Relaxed crystal structures

MgPtSn (F-43m), relaxed in LDA:
{"group": "F-43m", "cell": {"a": 6.222}, "sites": [["Mg", "4b", 0.5, 0.5, 0.5], ["Pt", "4c", 0.25, 0.25, 0.25], ["Sn", "4a", 0, 0, 0]]}

PtZnSn (F-43m), relaxed in LDA:
{"group": "F-43m", "cell": {"a": 6.086}, "sites": [["Zn", "4b", 0.5, 0.5, 0.5], ["Pt", "4c", 0.25, 0.25, 0.25], ["Sn", "4a", 0, 0, 0]]}
